Relaxed point defects in BeMg3Te4 (P-43m)

Each is one defect in a periodic cell, named by the atoms that it adds and removes. Nearby atoms may have rearranged, and its site needn't be the most stable one. Unless it was free, the lattice is the bulk crystal's, which may come from another functional.

Mg in place of one Te atom (Be6Mg19Te23, charge -1, atomic moments summing to 0.2 μB), relaxed in r2SCAN:
48
Lattice="-6.2651 -6.2651 6.2651 -6.2651 6.2651 6.2651 -6.2651 0 -12.5302" pbc="T T T"
Mg -9.408 -0.119 -9.339
Te -7.809 1.482 -7.697
Te -10.965 -1.669 -7.536
Be -6.271 0.071 -6.361
Be -12.45 -0.142 -6.192
Mg -9.427 3.213 -6.223
Mg -9.131 -3.361 -5.869
Mg -11.7 -4.63 -5.349
Te -4.903 1.568 -4.892
Te -7.577 -1.357 -4.792
Te -11.052 1.433 -4.795
Te -13.784 -1.675 -4.709
Mg -3.307 -0.028 -3.302
Mg -12.499 3.196 -3.17
Mg -6.271 -3.121 -3.077
Mg -15.556 -0.126 -3.106
Mg -9.352 0.006 -3.122
Mg -12.116 -3.324 -2.808
Te -11.047 5.029 -1.635
Te -13.905 1.463 -1.49
Te -4.79 -1.47 -1.428
Te -7.689 1.492 -1.446
Te -10.989 -1.329 -1.291
Mg -9.468 3.23 -0.139
Be -6.232 0.006 -0.002
Mg -9.304 -3.095 0.054
Be -12.54 0.068 0.06
Te -7.756 4.752 1.438
Te -7.619 -1.436 1.513
Te -14.127 -1.238 1.503
Te -4.77 1.385 1.467
Te -11.048 1.535 1.466
Mg -15.874 0.769 2.912
Mg -12.624 -3.008 3.093
Mg -9.389 -0.001 3.136
Mg -6.297 3.017 3.108
Mg -6.196 -3.197 3.175
Te -7.901 -4.867 4.603
Te -4.874 4.736 4.723
Te -11.058 -1.472 4.84
Te -7.661 1.322 4.877
Te -13.93 1.453 4.892
Be -6.529 6.103 5.984
Mg -9.345 -3.179 6.282
Be -12.526 -0.052 6.307
Mg -9.417 3.01 6.266
Te -7.798 4.742 7.656
Te -11.031 1.334 7.767

Mg in place of one Te atom (Be6Mg19Te23, charge -3, atomic moments summing to 0.3 μB), relaxed in r2SCAN:
48
Lattice="-6.2651 -6.2651 6.2651 -6.2651 6.2651 6.2651 -6.2651 0 -12.5302" pbc="T T T"
Mg -9.423 -0.123 -9.325
Te -7.835 1.567 -7.765
Te -11.002 -1.648 -7.567
Be -6.224 0.199 -6.452
Be -12.489 -0.151 -6.211
Mg -9.393 3.224 -6.18
Mg -9.031 -3.393 -5.669
Mg -11.554 -4.782 -5.226
Te -7.554 -1.163 -4.92
Te -11.08 1.455 -4.816
Te -13.765 -1.671 -4.686
Mg -3.351 -0.036 -3.318
Mg -9.445 -5.147 -3.198
Mg -12.48 3.232 -3.167
Mg -6.729 -3.171 -3.136
Mg -15.491 -0.138 -3.059
Mg -9.356 -0.003 -3.147
Mg -11.899 -3.393 -2.708
Te -11.001 5.065 -1.666
Te -4.935 -1.526 -1.537
Te -7.706 1.521 -1.463
Te -13.926 1.554 -1.497
Te -11.076 -1.154 -1.285
Mg -9.313 -3.123 -0.372
Mg -9.524 3.227 -0.12
Be -6.27 -0.029 -0.04
Be -12.592 0.182 0.097
Te -11.073 -4.614 1.282
Te -7.708 -1.489 1.413
Te -4.781 1.345 1.442
Te -14.125 -1.208 1.542
Te -11.129 1.614 1.543
Te -7.755 4.661 1.521
Mg -12.591 -3.017 3.043
Mg -6.243 -3.18 3.147
Mg -9.44 -0.023 3.083
Mg -6.278 2.95 3.148
Te -7.887 -4.923 4.606
Te -4.859 4.705 4.735
Te -10.981 -1.574 4.865
Te -7.728 1.301 4.865
Te -13.731 1.244 5.084
Be -6.523 6.072 6.008
Mg -9.528 3.014 6.209
Mg -9.267 -3.232 6.323
Be -12.399 -0.23 6.454
Te -7.855 4.702 7.629
Te -10.988 1.292 7.842

Be in place of one Te atom (Be7Mg18Te23, charge +2), loosely relaxed in r2SCAN:
48
Lattice="-6.2651 -6.2651 6.2651 -6.2651 6.2651 6.2651 -6.2651 0 -12.5302" pbc="T T T"
Te -7.487 -1.224 -10.973
Be -6.055 0.24 -9.329
Te -7.687 1.397 -7.748
Mg -9.032 -2.822 -6.528
Be -12.503 -0.029 -6.238
Mg -9.386 3.24 -6.249
Be -6.277 0.043 -6.148
Te -10.986 1.431 -4.878
Te -13.796 -1.6 -4.79
Te -4.862 1.562 -4.825
Te -7.652 -1.412 -4.691
Mg -12.116 -3.378 -3.256
Mg -3.207 0.04 -3.205
Mg -12.426 3.027 -3.164
Mg -9.423 0.008 -3.05
Te -13.98 1.423 -1.514
Te -7.683 1.477 -1.477
Te -11.152 4.903 -1.479
Te -11.12 -1.472 -1.437
Te -4.755 -1.413 -1.411
Mg -9.362 -3.06 0.015
Be -12.55 0.004 0.007
Be -6.256 0.029 -0.008
Mg -9.321 3.122 -0.009
Te -11.073 1.489 1.389
Te -4.812 1.498 1.407
Te -7.74 4.869 1.419
Te -7.68 -1.389 1.464
Te -14.134 -1.256 1.487
Mg -6.233 -3.154 3.037
Mg -15.907 0.427 3.032
Mg -12.608 -3.004 3.111
Mg -9.385 0.064 3.129
Mg -3.265 0.057 3.135
Mg -6.315 3.128 3.07
Mg -12.448 3.103 3.199
Te -7.743 -4.776 4.733
Te -4.825 -1.504 4.813
Te -11.068 -1.407 4.79
Te -14.012 1.483 4.809
Te -7.666 1.471 4.87
Be -6.567 5.988 5.779
Be -12.54 0.011 6.206
Mg -9.383 -3.072 6.256
Mg -9.397 3.119 6.26
Te -11.04 1.416 7.678
Mg -9.309 -0.063 9.263
Te -11.052 -1.443 10.978

Be in place of one Te atom (Be7Mg18Te23, charge +4), relaxed in r2SCAN:
48
Lattice="-6.2651 -6.2651 6.2651 -6.2651 6.2651 6.2651 -6.2651 0 -12.5302" pbc="T T T"
Mg -9.418 0.043 -9.22
Te -7.618 1.441 -7.684
Te -11.049 -1.521 -7.605
Mg -8.912 -2.749 -6.449
Be -12.44 0.039 -6.214
Be -6.1 0.081 -6.219
Mg -9.296 3.106 -6.168
Te -13.878 -1.422 -4.788
Te -11.022 1.469 -4.8
Te -7.502 -1.295 -4.688
Mg -3.056 -0.025 -3.311
Mg -15.567 0.057 -3.108
Mg -9.313 0.099 -3.098
Mg -12.392 3.062 -3.052
Mg -12.72 -2.759 -2.735
Te -11.03 4.895 -1.492
Te -17.2 -1.472 -1.43
Te -10.927 -1.324 -1.358
Te -4.65 -1.349 -1.357
Te -13.905 1.454 -1.374
Te -7.613 1.522 -1.448
Mg -9.287 -3.061 0.03
Be -6.314 0.034 -0.01
Be -3.105 0.023 0.023
Mg -9.338 3.161 -0.025
Be -12.386 0.079 0.084
Te -10.954 -4.737 1.428
Te -13.871 -1.407 1.432
Te -1.498 -1.409 1.419
Te -4.682 1.402 1.399
Te -7.587 4.789 1.41
Te -7.623 -1.397 1.478
Te -10.95 1.507 1.473
Mg -12.406 -3.104 3.126
Mg -6.154 -3.065 3.073
Mg -9.306 0.038 3.146
Mg -12.402 3.123 3.104
Mg -6.206 3.181 3.168
Mg -15.16 -0.254 3.511
Te -11.003 -1.387 4.807
Te -7.568 1.432 4.811
Te -7.725 -4.884 4.885
Te -13.779 1.579 4.919
Be -6.512 5.828 5.876
Mg -9.352 2.948 6.248
Mg -9.369 -2.964 6.309
Be -12.408 0.018 6.297
Te -11.021 1.426 7.792

Be in place of one Te atom (Be7Mg18Te23, charge -2), loosely relaxed in r2SCAN:
48
Lattice="-6.2651 -6.2651 6.2651 -6.2651 6.2651 6.2651 -6.2651 0 -12.5302" pbc="T T T"
Mg -9.4 -0.113 -9.297
Te -7.842 1.46 -7.604
Te -10.997 -1.63 -7.542
Be -6.309 0.002 -6.308
Be -12.485 -0.105 -6.204
Mg -9.435 3.24 -6.21
Mg -9.359 -3.654 -5.967
Be -11.404 -4.825 -5.002
Te -7.693 -1.508 -4.865
Te -11.06 1.449 -4.793
Te -4.873 1.491 -4.838
Te -13.877 -1.563 -4.727
Mg -9.388 -0.085 -3.158
Mg -3.192 0.01 -3.2
Mg -12.494 3.227 -3.173
Mg -12.305 -3.541 -3.082
Mg -6.266 -3.122 -3.137
Mg -15.589 -0.059 -3.118
Te -11.03 5.032 -1.616
Te -13.853 1.449 -1.535
Te -7.721 1.453 -1.482
Te -11.085 -1.488 -1.429
Te -4.796 -1.462 -1.447
Mg -9.459 3.227 -0.143
Mg -9.377 -3.113 0.017
Be -12.511 -0.008 -0.021
Be -6.248 0.015 -0.008
Te -1.472 -1.427 1.417
Te -11.041 1.496 1.418
Te -7.736 4.773 1.432
Te -7.675 -1.433 1.474
Te -14.071 -1.271 1.505
Te -4.783 1.397 1.473
Mg -15.86 0.765 2.847
Mg -12.604 -3.049 3.085
Mg -9.395 0.019 3.133
Mg -6.245 3.086 3.136
Mg -6.218 -3.129 3.182
Te -7.808 -4.798 4.705
Te -11.07 -1.463 4.83
Te -4.854 4.824 4.772
Te -7.679 1.384 4.85
Te -13.944 1.481 4.853
Be -6.237 -6.067 6.229
Mg -9.34 -3.142 6.309
Be -12.533 -0.013 6.279
Mg -9.37 3.098 6.303
Te -11.063 1.412 7.74

Be in place of one Te atom (Be7Mg18Te23, charge -4), loosely relaxed in r2SCAN:
48
Lattice="-6.2651 -6.2651 6.2651 -6.2651 6.2651 6.2651 -6.2651 0 -12.5302" pbc="T T T"
Mg -9.311 0.045 -9.377
Te -11.03 4.727 -7.759
Te -11.048 -1.331 -7.716
Te -7.645 1.515 -7.728
Be -6.285 -0.017 -6.32
Mg -9.311 3.141 -6.256
Mg -9.733 -3.365 -5.883
Be -11.302 -4.851 -5.025
Te -7.726 -1.444 -4.862
Te -4.804 1.445 -4.85
Te -13.949 -1.346 -4.765
Te -11.072 1.503 -4.808
Mg -12.104 -3.352 -3.437
Mg -9.432 -0.053 -3.175
Mg -6.395 -3.172 -3.148
Mg -3.13 0.049 -3.141
Mg -12.549 3.131 -3.067
Mg -15.605 0.055 -3.03
Te -4.839 -1.495 -1.49
Te -7.718 1.442 -1.474
Te -11.039 4.84 -1.473
Te -11.1 -1.429 -1.436
Te -13.958 1.505 -1.347
Mg -9.393 -3.161 -0.095
Be -12.548 -0.017 0.016
Be -6.252 -0.011 -0.035
Mg -9.449 3.134 -0.03
Be -18.556 0.016 0.185
Te -7.702 -1.469 1.438
Te -4.768 1.426 1.376
Te -13.981 -1.415 1.524
Te -11.071 1.45 1.495
Te -7.724 4.758 1.465
Mg -16.061 0.432 2.742
Mg -12.51 -3.119 3.097
Mg -9.393 -0.019 3.143
Mg -6.184 3.083 3.104
Mg -6.241 -3.104 3.254
Te -7.72 -4.847 4.804
Te -14.004 1.35 4.802
Te -7.748 1.492 4.793
Te -11.048 -1.476 4.861
Mg -9.246 -3.115 6.305
Be -12.548 0.006 6.296
Be -6.271 0.042 6.257
Mg -9.453 3.103 6.337
Te -7.757 4.739 7.733
Te -11.125 1.43 7.788

Be in place of one Te atom (Be7Mg18Te23, charge -3, atomic moments summing to 0.3 μB), loosely relaxed in r2SCAN:
48
Lattice="-6.2651 -6.2651 6.2651 -6.2651 6.2651 6.2651 -6.2651 0 -12.5302" pbc="T T T"
Mg -9.287 0.063 -9.412
Te -7.606 1.525 -7.757
Be -12.523 0.005 -6.266
Be -6.292 -0.002 -6.292
Mg -9.315 3.129 -6.275
Mg -9.755 -3.233 -5.997
Be -11.207 -4.886 -5.082
Te -7.744 -1.432 -4.852
Te -13.86 -1.477 -4.765
Te -11.075 1.488 -4.812
Te -4.832 1.483 -4.83
Mg -11.932 -3.4 -3.35
Mg -6.378 -3.151 -3.144
Mg -15.568 -0.036 -3.089
Mg -9.428 -0.031 -3.147
Mg -3.147 0.06 -3.133
Mg -12.569 3.116 -3.075
Te -4.842 -1.478 -1.482
Te -7.716 1.456 -1.466
Te -11.102 -1.414 -1.413
Te -14.022 1.499 -1.368
Te -11.081 4.794 -1.419
Mg -9.393 -3.139 -0.061
Be -12.597 0.004 0.02
Be -6.253 -0.004 -0.025
Mg -9.425 3.124 0.001
Be -18.539 -0.02 0.131
Te -7.691 -1.468 1.448
Te -4.777 1.445 1.386
Te -14.072 -1.36 1.525
Te -11.088 1.447 1.488
Te -7.728 4.788 1.469
Mg -16.162 0.365 2.937
Mg -12.567 -3.069 3.093
Mg -9.396 -0.018 3.136
Mg -6.225 3.083 3.115
Mg -6.226 -3.125 3.227
Te -7.708 -4.849 4.805
Te -11.062 -1.465 4.845
Te -4.776 -1.312 4.76
Te -14.017 1.378 4.81
Te -7.748 1.465 4.818
Te -4.767 4.722 4.76
Mg -9.278 -3.114 6.274
Be -12.542 0.01 6.282
Mg -9.444 3.12 6.317
Te -7.728 4.754 7.709
Te -11.085 1.411 7.772

Te in place of one Mg atom (Be12Mg35Te49, charge +2), relaxed in r2SCAN:
96
Lattice="6.2651 12.5302 6.2651 6.2651 6.2651 -12.5302 -6.2651 12.5302 -6.2651" pbc="T T T"
Te 4.814 13.966 -13.975
Te 1.451 17.334 -13.979
Te 4.821 26.513 -13.965
Mg 3.15 15.664 -12.514
Be 0.086 18.723 -12.454
Mg 3.203 21.858 -12.458
Te 4.728 11.205 -11.198
Te 1.446 13.981 -11.095
Te -1.45 17.341 -11.082
Te 4.816 17.36 -11.083
Te 1.448 20.24 -11.061
Te 4.817 23.627 -11.074
Te 6.262 9.391 -9.387
Mg 0.012 15.658 -9.388
Mg 6.264 15.693 -9.395
Mg 3.148 18.791 -9.374
Mg 0.003 21.929 -9.364
Mg 6.264 21.921 -9.397
Mg 3.131 25.053 -9.375
Mg 6.266 28.165 -9.399
Mg 3.07 12.604 -9.326
Te 1.418 11.085 -7.718
Te -1.456 13.966 -7.72
Te 4.819 14.001 -7.703
Te 1.446 17.348 -7.715
Te 7.715 17.36 -7.714
Te 4.823 20.248 -7.707
Te 1.448 23.614 -7.702
Te 7.714 23.625 -7.722
Te 4.825 26.502 -7.708
Te 4.717 7.596 -7.577
Te 7.801 11.202 -7.597
Be -0.004 12.541 -6.253
Mg -3.064 15.737 -6.333
Mg 9.383 15.663 -6.283
Be 12.447 18.725 -6.336
Be 0.018 18.804 -6.268
Be 6.249 18.783 -6.273
Mg 3.13 21.922 -6.264
Mg 9.33 21.858 -6.335
Be 6.257 25.048 -6.263
Mg 3.134 28.171 -6.268
Mg 3.061 9.475 -6.191
Be 6.179 12.597 -6.191
Mg 3.123 15.683 -6.247
Te -4.72 13.861 -4.945
Te 1.44 7.703 -4.818
Te -1.447 11.068 -4.83
Te 4.816 11.088 -4.79
Te 1.448 13.974 -4.824
Te 7.72 13.97 -4.819
Te -1.421 17.347 -4.814
Te 4.822 17.349 -4.812
Te 11.08 17.332 -4.817
Te 1.45 20.243 -4.814
Te 7.685 20.245 -4.817
Te 4.813 23.611 -4.822
Mg 9.329 18.733 -3.197
Mg -3.065 18.87 -3.204
Mg 3.127 25.059 -3.154
Mg 3.149 6.287 -3.133
Mg 0.011 9.402 -3.129
Mg -3.059 12.469 -3.068
Mg 3.122 12.552 -3.111
Mg 0.033 15.666 -3.131
Mg 6.25 15.662 -3.125
Mg 3.132 18.794 -3.133
Mg -0.006 21.922 -3.146
Mg 6.233 21.924 -3.135
Te 1.448 4.821 -1.474
Te 4.818 7.711 -1.435
Te 1.443 11.085 -1.447
Te -1.418 13.983 -1.449
Te 4.824 13.977 -1.441
Te 7.718 17.338 -1.438
Te 1.452 17.353 -1.446
Te 4.818 20.235 -1.448
Te 1.452 23.615 -1.447
Be 0.089 6.329 -0.065
Mg 3.148 9.421 -0.009
Be 0.016 12.526 0.014
Be 6.265 12.526 0.001
Mg 3.134 15.664 -0.008
Be 0.009 18.784 -0.004
Be 6.255 18.789 -0.008
Mg 3.129 21.906 -0.006
Te 1.446 7.739 1.442
Te 1.448 13.99 1.442
Te 7.711 13.975 1.442
Te 4.818 17.35 1.438
Te 1.442 20.237 1.441
Te 4.822 11.089 1.453
Mg 3.118 12.525 3.109
Mg 6.26 15.66 3.102
Mg 3.133 18.789 3.11
Te 4.816 13.973 4.797

One interstitial Be atom (Be13Mg36Te48, charge +2), relaxed in r2SCAN:
97
Lattice="6.2651 12.5302 6.2651 6.2651 6.2651 -12.5302 -6.2651 12.5302 -6.2651" pbc="T T T"
Mg 3.128 18.784 -15.488
Te 4.774 13.957 -13.951
Te 1.417 17.301 -13.946
Te 4.842 20.259 -13.948
Be 6.271 12.537 -12.521
Mg 3.116 15.642 -12.477
Be 0.001 18.791 -12.514
Be 6.268 18.781 -12.506
Mg 3.131 21.919 -12.497
Te 4.839 11.049 -11.099
Te 4.81 17.339 -11.078
Te -1.499 17.369 -11.094
Te 1.439 20.224 -11.078
Te 4.818 23.61 -11.08
Te 7.685 26.475 -11.057
Te 1.417 13.943 -11.045
Mg 0.011 15.73 -9.467
Mg 3.165 12.515 -9.399
Mg 6.264 15.659 -9.399
Mg 3.119 18.773 -9.392
Mg 9.374 18.783 -9.397
Mg 0.004 21.92 -9.397
Mg 6.257 21.91 -9.403
Mg 3.127 25.048 -9.4
Mg 9.391 25.026 -9.394
Mg 6.241 28.171 -9.391
Mg 6.256 9.463 -9.33
Te 4.844 7.691 -7.745
Te 1.465 11.066 -7.724
Te 7.758 11.096 -7.705
Te 4.835 13.959 -7.72
Te 1.42 17.314 -7.7
Te 7.706 17.342 -7.717
Te 4.817 20.215 -7.726
Te 1.446 23.604 -7.716
Te 7.708 23.597 -7.713
Te 4.811 26.49 -7.708
Te -1.531 13.903 -7.64
Mg 3.168 9.387 -6.277
Be -3.132 12.52 -6.267
Be 0.135 12.518 -6.263
Be 6.273 12.524 -6.261
Mg 3.156 15.643 -6.28
Mg 9.372 15.659 -6.273
Mg -3.132 15.832 -6.262
Be -0.004 18.8 -6.27
Be 6.256 18.776 -6.274
Be 12.398 18.786 -6.267
Mg 3.141 21.91 -6.308
Mg 9.379 21.913 -6.268
Be 6.267 25.045 -6.283
Te -1.535 11.139 -4.885
Te -4.734 13.902 -4.888
Te 1.423 7.742 -4.845
Te 4.832 11.068 -4.828
Te 1.461 13.975 -4.813
Te 7.719 13.966 -4.821
Te 4.823 17.323 -4.828
Te 11.07 17.334 -4.814
Te -1.426 17.375 -4.78
Te 1.482 20.224 -4.84
Te 7.708 20.227 -4.833
Te 4.839 23.574 -4.845
Mg 3.133 25.054 -3.303
Mg -0.023 21.855 -3.214
Mg 3.121 6.319 -3.136
Mg 0.021 9.322 -3.055
Mg 3.157 12.512 -3.143
Mg 6.267 15.642 -3.139
Mg 0.016 15.661 -3.12
Mg 3.141 18.756 -3.149
Mg 9.379 18.793 -3.142
Mg 6.282 21.907 -3.147
Te 1.424 4.846 -1.482
Te 1.431 11.09 -1.468
Te 4.816 13.964 -1.452
Te 7.712 17.343 -1.459
Te 4.845 20.205 -1.48
Te 4.819 7.719 -1.437
Te 1.457 17.345 -1.447
Te -1.414 20.273 -1.43
Te 1.535 23.671 -1.383
Mg 3.131 9.408 -0.001
Be 6.26 12.513 -0.025
Mg 3.133 15.647 -0.007
Mg 9.39 15.656 -0.029
Be -0.004 18.764 -0.003
Be 6.269 18.764 -0.003
Mg 3.133 21.746 -0.005
Te 1.447 7.718 1.439
Te 1.452 13.969 1.445
Te 7.681 13.996 1.419
Te 4.81 17.344 1.44
Te 4.829 11.091 1.464
Mg 3.144 6.314 3.143
Mg 6.248 15.664 3.12
Te 4.807 13.974 4.806

Te in place of one Be atom (Be11Mg36Te49, charge +2), relaxed in r2SCAN:
96
Lattice="6.2651 12.5302 6.2651 6.2651 6.2651 -12.5302 -6.2651 12.5302 -6.2651" pbc="T T T"
Te 1.704 20.5 -17.087
Mg 0.09 15.533 -15.521
Mg 3.269 18.701 -15.523
Te 1.451 17.345 -13.955
Be 0.007 12.535 -12.522
Be 6.264 12.538 -12.53
Mg 3.15 15.646 -12.502
Mg -3.129 15.672 -12.514
Be -0.001 18.79 -12.501
Mg 3.127 21.93 -12.504
Mg 3 9.528 -12.447
Te 4.814 11.091 -11.08
Te 1.45 13.97 -11.083
Te -1.448 17.342 -11.072
Te 4.817 17.35 -11.083
Te 1.441 20.242 -11.083
Te 4.81 23.631 -11.083
Mg -2.998 12.619 -9.52
Mg 0.015 9.409 -9.393
Mg 3.124 12.547 -9.379
Mg 6.235 15.639 -9.413
Mg 0.023 15.666 -9.407
Mg 3.129 18.791 -9.409
Mg 6.236 21.928 -9.406
Mg 3.117 25.047 -9.393
Mg 3.004 6.354 -9.27
Mg 6.174 9.529 -9.257
Te 7.676 23.65 -7.751
Te 4.82 7.705 -7.696
Te 1.455 11.077 -7.709
Te 7.734 11.126 -7.664
Te -1.428 13.972 -7.702
Te 4.815 13.975 -7.705
Te 1.456 17.339 -7.729
Te 7.693 17.342 -7.723
Te 4.821 20.232 -7.726
Te 1.436 23.606 -7.716
Te 4.781 26.473 -7.668
Mg 9.254 15.526 -6.355
Be 0.01 6.268 -6.261
Be 0.029 12.525 -6.258
Mg 3.125 15.658 -6.274
Mg -2.995 15.793 -6.35
Be 0.021 18.79 -6.304
Be 6.238 18.785 -6.274
Mg 3.138 21.926 -6.303
Mg -2.987 9.265 -6.177
Mg 3.121 9.398 -6.241
Be 6.225 12.525 -6.242
Te 1.485 20.211 -4.872
Te 4.85 23.58 -4.855
Te 1.445 7.702 -4.814
Te -1.429 11.08 -4.81
Te 4.8 11.072 -4.808
Te 7.659 13.948 -4.78
Te 1.45 13.975 -4.818
Te 4.814 17.34 -4.831
Te -1.401 17.391 -4.794
Te 7.702 20.232 -4.832
Te 10.822 17.088 -4.558
Mg 0.085 3.261 -3.263
Mg -0.084 21.791 -3.275
Mg -3.119 6.273 -3.123
Mg 3.147 6.281 -3.137
Mg 0.027 9.381 -3.114
Mg 6.255 9.393 -3.137
Mg 3.125 12.524 -3.13
Mg 0.025 15.664 -3.136
Mg 6.225 15.66 -3.128
Mg 3.136 18.78 -3.149
Te 1.715 23.348 -1.712
Te 1.448 17.365 -1.453
Te 4.864 20.205 -1.487
Te 1.448 4.824 -1.446
Te -1.444 7.711 -1.444
Te 4.823 7.709 -1.449
Te 1.447 11.084 -1.446
Te -1.412 14.014 -1.411
Te 4.808 13.966 -1.441
Te 7.677 17.311 -1.418
Te -1.445 20.236 -1.446
Mg 3.118 9.375 -0.028
Be -0.002 12.51 -0.001
Be 6.26 12.52 -0.022
Mg 3.125 15.662 -0.029
Be -0.001 18.777 0
Te 0 25.057 -0.001
Te 1.442 7.706 1.443
Te 4.811 11.075 1.43
Te 1.407 14.01 1.407
Te 7.702 13.965 1.442
Te 4.783 17.381 1.409
Te 1.444 20.243 1.442
Mg 2.994 12.435 2.992
Mg 3.119 6.263 3.121
Te 4.552 14.236 4.553

Te in place of one Mg atom (Be12Mg35Te49, charge +3, atomic moments summing to 0.6 μB), relaxed in r2SCAN:
96
Lattice="6.2651 12.5302 6.2651 6.2651 6.2651 -12.5302 -6.2651 12.5302 -6.2651" pbc="T T T"
Mg 3.221 18.735 -15.562
Te 1.469 17.315 -13.973
Te 4.818 13.931 -13.949
Te 4.827 26.504 -13.948
Mg 3.168 15.652 -12.498
Be 0.143 18.706 -12.441
Mg 3.231 21.826 -12.448
Te 4.727 11.178 -11.177
Te 1.45 13.967 -11.095
Te 4.833 17.346 -11.071
Te -1.444 17.361 -11.1
Te 1.465 20.233 -11.05
Te 4.819 23.622 -11.064
Te 7.707 26.49 -11.067
Te 6.264 9.384 -9.375
Mg 0.018 15.651 -9.382
Mg 6.28 15.679 -9.392
Mg 3.162 18.773 -9.368
Mg 9.384 18.771 -9.409
Mg 6.266 21.902 -9.391
Mg 3.129 25.038 -9.358
Mg 6.264 28.153 -9.38
Mg 3.052 12.591 -9.301
Mg 0.013 21.913 -9.349
Te 1.402 11.071 -7.708
Te -1.459 13.958 -7.705
Te 4.826 13.981 -7.71
Te 1.455 17.338 -7.708
Te 7.711 17.347 -7.701
Te 4.819 20.237 -7.695
Te 1.448 23.602 -7.689
Te 7.715 23.615 -7.709
Te 4.821 26.492 -7.692
Te 4.735 7.596 -7.588
Te 7.81 11.166 -7.603
Mg -3.044 15.75 -6.322
Mg 9.374 15.651 -6.276
Be 12.395 18.707 -6.325
Be 0.036 18.8 -6.261
Be 6.24 18.77 -6.268
Mg 9.311 21.826 -6.324
Mg 3.132 21.917 -6.251
Be 6.25 25.035 -6.25
Mg 3.132 28.161 -6.257
Mg 3.051 9.481 -6.181
Be -0.004 12.533 -6.235
Be 6.148 12.577 -6.185
Mg 3.128 15.66 -6.246
Te -4.74 13.878 -4.906
Te 1.444 7.697 -4.81
Te -1.462 11.069 -4.81
Te 4.82 11.064 -4.782
Te 7.72 13.93 -4.831
Te 1.457 13.955 -4.816
Te -1.394 17.336 -4.804
Te 4.821 17.326 -4.809
Te 11.066 17.317 -4.794
Te 1.458 20.236 -4.796
Te 7.663 20.234 -4.804
Te 4.808 23.608 -4.806
Mg 9.31 18.728 -3.202
Mg -3.034 18.857 -3.21
Mg 3.158 6.288 -3.121
Mg 0.009 9.391 -3.108
Mg 3.127 12.535 -3.099
Mg 6.255 15.649 -3.123
Mg 0.055 15.653 -3.122
Mg 3.138 18.776 -3.125
Mg 0.005 21.922 -3.129
Mg 6.215 21.914 -3.121
Mg 3.121 25.057 -3.145
Te 1.458 4.804 -1.469
Te 4.831 7.695 -1.422
Te 1.455 11.065 -1.432
Te -1.388 13.972 -1.439
Te 4.828 13.966 -1.433
Te 1.457 17.343 -1.431
Te 7.721 17.332 -1.423
Te 4.808 20.226 -1.432
Te 1.452 23.634 -1.397
Be 0.126 6.313 -0.057
Mg 3.164 9.405 0.002
Be 0.036 12.509 0.025
Be 6.265 12.519 0.011
Mg 3.141 15.656 0.005
Be 0.021 18.778 0.006
Be 6.253 18.789 0.001
Mg 3.127 21.891 0.02
Te 4.824 17.343 1.447
Te 1.462 7.716 1.454
Te 4.83 11.077 1.467
Te 1.456 13.973 1.455
Te 7.706 13.968 1.454
Mg 6.257 15.651 3.109
Mg 3.135 18.771 3.119
Te 4.809 13.967 4.807

One Be vacancy (Be11Mg36Te48, charge -2), relaxed in r2SCAN:
95
Lattice="6.2651 12.5302 6.2651 6.2651 6.2651 -12.5302 -6.2651 12.5302 -6.2651" pbc="T T T"
Te 1.452 17.348 -13.992
Mg 3.122 15.669 -12.551
Be 0.001 18.792 -12.55
Mg 3.134 21.937 -12.547
Te 4.812 11.076 -11.079
Te 1.454 13.983 -11.084
Te -1.448 17.349 -11.087
Te 4.819 17.337 -11.082
Te 1.451 20.248 -11.089
Te 4.814 23.615 -11.079
Mg 6.331 9.388 -9.409
Mg 3.137 12.517 -9.408
Mg -0.02 15.645 -9.399
Mg 6.283 15.667 -9.383
Mg 3.146 18.808 -9.404
Mg 0.01 21.934 -9.398
Mg 6.283 21.934 -9.397
Mg 3.139 25.082 -9.397
Mg 6.199 28.204 -9.418
Te 4.817 7.715 -7.721
Te 1.443 11.085 -7.714
Te 7.699 11.114 -7.683
Te -1.456 13.98 -7.713
Te 4.808 13.981 -7.708
Te 1.458 17.34 -7.74
Te 7.726 17.346 -7.716
Te 4.826 20.248 -7.714
Te 1.456 23.617 -7.714
Te 7.698 23.639 -7.713
Te 4.821 26.495 -7.687
Mg 3.132 9.381 -6.285
Be -0.02 12.527 -6.264
Mg 3.133 15.669 -6.256
Be 0.021 18.794 -6.283
Be 6.287 18.794 -6.264
Mg 3.145 21.939 -6.253
Mg 9.413 21.911 -6.336
Be 6.265 25.058 -6.266
Be 6.247 12.529 -6.244
Mg -3.145 15.652 -6.2
Mg 9.414 15.671 -6.199
Te 1.456 20.227 -4.854
Te 1.447 7.719 -4.812
Te -1.462 11.083 -4.813
Te 4.791 11.075 -4.807
Te -4.766 14.042 -4.765
Te 1.442 13.983 -4.815
Te 7.677 13.962 -4.809
Te 11.028 17.291 -4.767
Te -1.418 17.378 -4.833
Te 4.817 17.352 -4.811
Te 7.722 20.247 -4.817
Te 4.845 23.618 -4.83
Mg -3.152 12.604 -3.151
Mg 9.412 18.729 -3.151
Mg 3.123 6.253 -3.129
Mg -0.021 9.404 -3.143
Mg 3.126 12.542 -3.12
Mg -0.016 15.671 -3.132
Mg 6.278 15.674 -3.121
Mg -3.123 18.789 -3.124
Mg 3.134 18.817 -3.127
Mg 0.068 21.936 -3.116
Mg 6.264 21.917 -3.144
Mg 3.114 24.994 -3.119
Te 1.452 4.812 -1.455
Te 4.823 7.716 -1.458
Te 1.452 17.35 -1.452
Te -1.451 20.245 -1.452
Te 1.496 23.558 -1.502
Te -1.447 7.708 -1.448
Te 1.448 11.073 -1.447
Te -1.427 13.976 -1.428
Te 4.817 13.983 -1.44
Te 7.7 17.353 -1.42
Te 4.844 20.232 -1.446
Mg 3.113 21.941 -0.068
Be 0 6.244 -0.001
Mg 3.147 9.402 0.017
Be 0.002 12.531 0.002
Be 6.267 12.528 0.02
Mg 3.134 15.67 0.017
Mg 9.388 15.652 -0.004
Be 0.001 18.81 0.001
Be 6.264 18.795 -0.001
Te 1.448 7.707 1.448
Te 1.432 13.972 1.431
Te 4.817 17.376 1.432
Te 1.451 20.249 1.45
Te 4.816 11.08 1.459
Te 7.714 13.982 1.454
Mg 6.198 15.648 3.143
Mg 3.122 18.794 3.122
Mg 3.158 12.602 3.155
Te 4.778 14.03 4.773
